Relaxed structures: In0.4375Al0.5625As0.25P0.75/In0.0625Ga0.9375As0.4375P0.5625 on GaAs(001)

Each layer is strained to the substrate's lattice, and an alloy is one quasirandom cell.

A superlattice of the two layers (Al12As16Ga22In14P32), relaxed in r2SCAN:
96
Lattice="7.9917 0 0 0 7.9917 0 0 0 33.5932" pbc="T T T"
Al 4.057 7.935 0.731
In 7.943 7.97 0.737
In 7.968 4.029 0.797
In 4.015 4.061 0.818
As 2.111 7.892 2.188
P 5.885 7.867 2.2
P 1.991 4.093 2.329
P 5.999 4.097 2.349
In 5.957 1.947 3.663
In 2.038 1.994 3.731
Al 2.027 5.991 3.719
Al 5.969 6.024 3.668
P 7.965 6.11 4.955
P 4.033 5.994 5.071
P 7.968 1.897 5.163
P 4.026 2.001 5.28
Al 4.069 4.044 6.479
In 7.929 4.061 6.472
Al 4.061 7.947 6.473
Al 7.926 7.94 6.456
As 1.992 7.867 7.766
As 2.107 4.11 7.89
P 5.998 7.97 7.869
P 5.888 4.015 7.978
Al 5.996 1.975 9.231
In 1.995 1.953 9.303
Al 2.028 6.035 9.338
Al 5.964 6.02 9.259
P 7.973 5.993 10.523
P 4.018 6.111 10.647
P 7.867 2.009 10.657
As 4.12 1.893 10.789
In 7.967 4.052 12.136
In 7.922 7.947 12.115
In 4.005 4.088 12.177
Al 4.058 7.901 12.183
As 2.073 7.88 13.593
P 5.905 7.866 13.636
P 1.979 4.1 13.679
P 5.999 4.105 13.695
In 5.974 1.982 15.047
In 2.007 2.01 15.091
Al 2 5.969 15.107
Al 5.981 5.993 15.066
P 4.02 5.983 16.421
P 7.96 5.998 16.392
P 4.008 2.003 16.609
P 7.971 1.993 16.578
Ga 4.023 4.04 17.827
Ga 7.961 4.045 17.79
Ga 4.057 7.947 17.804
Ga 7.931 7.94 17.784
P 1.985 4.103 19.062
As 1.991 7.885 19.101
P 6.005 4.013 19.167
P 6.002 7.974 19.184
Ga 6.033 2.009 20.498
In 1.96 2.052 20.515
Ga 1.992 5.933 20.523
Ga 5.999 5.982 20.505
As 3.999 5.966 21.921
As 7.987 5.971 21.925
As 4.09 2.019 21.971
P 7.893 2.021 21.954
Ga 7.973 0.048 23.252
Ga 7.965 3.95 23.329
Ga 4.006 7.98 23.306
Ga 4.013 4.002 23.382
As 1.976 0.018 24.666
As 6.01 0.003 24.69
P 1.978 3.977 24.658
P 6.008 3.99 24.678
Ga 6 2.056 26.047
Ga 1.941 5.943 26.005
Ga 6.051 5.934 26.002
Ga 1.993 2.049 26.053
As 4.014 5.972 27.339
P 4.004 2.028 27.353
P 7.986 2.027 27.368
P 7.974 5.967 27.36
Ga 7.936 0 28.632
Ga 4.059 0.049 28.659
Ga 4.013 3.956 28.73
Ga 7.983 4 28.715
P 6.007 0.028 30.03
P 2.006 4.05 29.997
As 1.994 7.94 29.951
P 5.994 3.971 30.06
Ga 2.022 5.966 31.348
Ga 5.987 5.997 31.319
Ga 6.031 1.998 31.424
In 1.972 2.022 31.493
As 0 5.979 32.689
As 4.013 6.068 32.761
As 4.117 1.93 32.942
P 7.876 2.021 32.88
